Relaxed structures from a DFT study of the Al vacancy on Li-terminated L12 Al3Li(100)

They can include metastable forms and reference structures, such as a clean host or a free molecule. Learned potentials proposed many of the starting structures, and made any amorphous part.

A slab (Al55Li24), relaxed in r2SCAN with the first 32 atoms held:
79
Lattice="8.0019 -8.0019 0 8.0019 8.0019 0 0 0 23" pbc="T T F"
Al 6.002 -6.002 6.5
Li 4.001 -4.001 6.5
Li 8.002 -4.001 6.5
Al 2.001 -2.001 6.5
Al 6.002 -2.001 6.5
Al 10.002 -2.001 6.5
Li 0 0 6.5
Li 4.001 0 6.5
Li 8.002 0 6.5
Li 12.003 0 6.5
Al 2.001 2.001 6.5
Al 6.002 2.001 6.5
Al 10.002 2.001 6.5
Li 4.001 4.001 6.5
Li 8.002 4.001 6.5
Al 6.002 6.002 6.5
Al 8.002 -6.002 8.501
Al 6.002 -4.001 8.501
Al 10.002 -4.001 8.501
Al 4.001 -2.001 8.501
Al 8.002 -2.001 8.501
Al 12.003 -2.001 8.501
Al 2.001 0 8.501
Al 6.002 0 8.501
Al 10.002 0 8.501
Al 14.003 0 8.501
Al 4.001 2.001 8.501
Al 8.002 2.001 8.501
Al 12.003 2.001 8.501
Al 6.002 4.001 8.501
Al 10.002 4.001 8.501
Al 8.002 6.002 8.501
Li 8.002 -4.001 10.512
Li 12.003 -3.999 10.526
Li 4.001 0 10.528
Li 8.004 0 10.526
Li 12.003 0 10.524
Li 16.001 0 10.526
Li 8.002 4.001 10.512
Li 12.003 3.999 10.526
Al 10 -5.999 10.556
Al 6.004 -2.003 10.556
Al 10.004 -1.998 10.57
Al 14.001 -1.999 10.57
Al 6.004 2.003 10.556
Al 10.005 1.998 10.569
Al 14.001 1.998 10.569
Al 10 5.999 10.556
Al 7.999 -6 12.561
Al 6.003 -4.004 12.562
Al 10.001 -3.998 12.562
Al 8.005 -2.003 12.562
Al 12.003 -2.013 12.601
Al 4.001 -1.95 12.59
Al 2.051 0 12.59
Al 5.95 0 12.59
Al 9.99 0 12.601
Al 14.016 0 12.6
Al 4.001 1.95 12.59
Al 8.005 2.002 12.562
Al 12.003 2.012 12.601
Al 6.003 4.003 12.562
Al 10.001 3.998 12.562
Al 7.999 5.999 12.562
Al 4 -3.965 14.4
Al 8.003 -4.002 14.395
Al 0.036 0 14.4
Al 7.966 0 14.401
Al 12.004 -0.001 14.405
Al 4 3.965 14.401
Al 8.003 4 14.395
Li 6.004 -5.998 14.844
Li 9.989 -5.99 14.77
Li 6.015 -2.015 14.77
Li 9.999 -2.003 14.844
Li 6.014 2.014 14.77
Li 10.001 2.002 14.845
Li 6.005 5.998 14.844
Li 9.988 5.988 14.769

A slab (Al55Li24), relaxed in r2SCAN with the first 32 atoms held:
79
Lattice="8.0019 -8.0019 0 8.0019 8.0019 0 0 0 23" pbc="T T F"
Al 6.002 -6.002 6.5
Li 4.001 -4.001 6.5
Li 8.002 -4.001 6.5
Al 2.001 -2.001 6.5
Al 6.002 -2.001 6.5
Al 10.002 -2.001 6.5
Li 0 0 6.5
Li 4.001 0 6.5
Li 8.002 0 6.5
Li 12.003 0 6.5
Al 2.001 2.001 6.5
Al 6.002 2.001 6.5
Al 10.002 2.001 6.5
Li 4.001 4.001 6.5
Li 8.002 4.001 6.5
Al 6.002 6.002 6.5
Al 8.002 -6.002 8.501
Al 6.002 -4.001 8.501
Al 10.002 -4.001 8.501
Al 4.001 -2.001 8.501
Al 8.002 -2.001 8.501
Al 12.003 -2.001 8.501
Al 2.001 0 8.501
Al 6.002 0 8.501
Al 10.002 0 8.501
Al 14.003 0 8.501
Al 4.001 2.001 8.501
Al 8.002 2.001 8.501
Al 12.003 2.001 8.501
Al 6.002 4.001 8.501
Al 10.002 4.001 8.501
Al 8.002 6.002 8.501
Al 10.005 -5.982 10.543
Li 4.009 -4.009 10.532
Li 7.996 -3.993 10.528
Al 2.009 -2.003 10.54
Li 4.016 0.006 10.536
Li 7.993 0 10.528
Li 12.008 -0.005 10.538
Li 15.998 -0.001 10.507
Li 4.007 4.005 10.531
Li 7.998 3.994 10.523
Al 6.001 -1.993 10.556
Al 10.009 -1.993 10.582
Al 13.987 -2.001 10.572
Al 6.004 2.003 10.586
Al 9.999 1.976 10.551
Al 14.006 1.988 10.565
Al 2.029 0.024 12.507
Al 10.062 3.977 12.537
Al 8.008 6.014 12.514
Al 8.014 -6.027 12.562
Al 5.942 -4.015 12.58
Al 10.012 -3.986 12.588
Al 4.001 -2.027 12.626
Al 8.004 -1.981 12.553
Al 12.018 -2.005 12.629
Al 5.939 -0.003 12.632
Al 9.995 -0.005 12.6
Al 14.042 -0.02 12.608
Al 4.004 1.968 12.617
Al 8.022 2.015 12.592
Al 12.014 2.034 12.603
Al 6.032 4.024 12.618
Al 7.964 -3.982 14.363
Al 7.962 -0.014 14.429
Al 12.015 0.032 14.42
Al 4.012 3.952 14.448
Al 8.103 4.065 14.438
Al 0.129 -0.047 14.456
Al 9.966 5.962 14.523
Li 3.871 -0.024 14.595
Li 6.046 -2.078 14.722
Li 6.084 -6.062 14.789
Li 9.89 -5.851 14.773
Li 9.997 1.971 14.796
Li 6.134 2.116 14.792
Li 10.008 -2.006 14.856
Li 13.983 -1.994 14.854

A slab (Al55Li24), relaxed in r2SCAN with the first 32 atoms held:
79
Lattice="8.0019 -8.0019 0 8.0019 8.0019 0 0 0 23" pbc="T T F"
Al 6.002 -6.002 6.5
Li 4.001 -4.001 6.5
Li 8.002 -4.001 6.5
Al 2.001 -2.001 6.5
Al 6.002 -2.001 6.5
Al 10.002 -2.001 6.5
Li 0 0 6.5
Li 4.001 0 6.5
Li 8.002 0 6.5
Li 12.003 0 6.5
Al 2.001 2.001 6.5
Al 6.002 2.001 6.5
Al 10.002 2.001 6.5
Li 4.001 4.001 6.5
Li 8.002 4.001 6.5
Al 6.002 6.002 6.5
Al 8.002 -6.002 8.501
Al 6.002 -4.001 8.501
Al 10.002 -4.001 8.501
Al 4.001 -2.001 8.501
Al 8.002 -2.001 8.501
Al 12.003 -2.001 8.501
Al 2.001 0 8.501
Al 6.002 0 8.501
Al 10.002 0 8.501
Al 14.003 0 8.501
Al 4.001 2.001 8.501
Al 8.002 2.001 8.501
Al 12.003 2.001 8.501
Al 6.002 4.001 8.501
Al 10.002 4.001 8.501
Al 8.002 6.002 8.501
Li 7.998 -7.994 10.52
Li 8.009 -4.006 10.519
Al 6.003 -2.001 10.517
Li 4.002 0.021 10.514
Li 8.009 0.004 10.519
Li 12.006 0.002 10.544
Li 4.004 3.999 10.544
Li 7.999 3.994 10.52
Li 12.004 3.98 10.514
Al 10 6.002 10.54
Al 10.009 -5.982 10.559
Al 10.019 -2.001 10.593
Al 13.98 -2.001 10.561
Al 6.004 2.007 10.585
Al 10.01 1.981 10.559
Al 14.005 1.995 10.586
Al 3.987 -2 12.521
Al 7.995 -2.001 12.506
Al 2.05 0.031 12.539
Al 10.053 3.971 12.539
Al 8.012 6.002 12.518
Al 8.026 -6.004 12.585
Al 5.949 -3.997 12.556
Al 9.995 -3.991 12.616
Al 12.019 -2 12.631
Al 5.95 -0.003 12.554
Al 9.994 -0.011 12.617
Al 14.036 -0.018 12.611
Al 4.011 1.951 12.647
Al 8.027 2.003 12.586
Al 12.012 2.05 12.647
Al 6.035 4.02 12.611
Al 7.867 -3.869 14.408
Al 7.864 -0.133 14.409
Al 0.111 -0.045 14.444
Al 12.025 0.044 14.443
Al 4.024 3.958 14.442
Al 8.114 4.047 14.444
Al 9.941 6.003 14.522
Li 4.097 -3.789 14.652
Li 4.103 -0.213 14.654
Li 6.159 -6.108 14.774
Li 9.865 -5.831 14.812
Li 9.862 1.829 14.812
Li 6.162 2.11 14.775
Li 10.021 -2 14.855
Li 13.992 -2 14.855
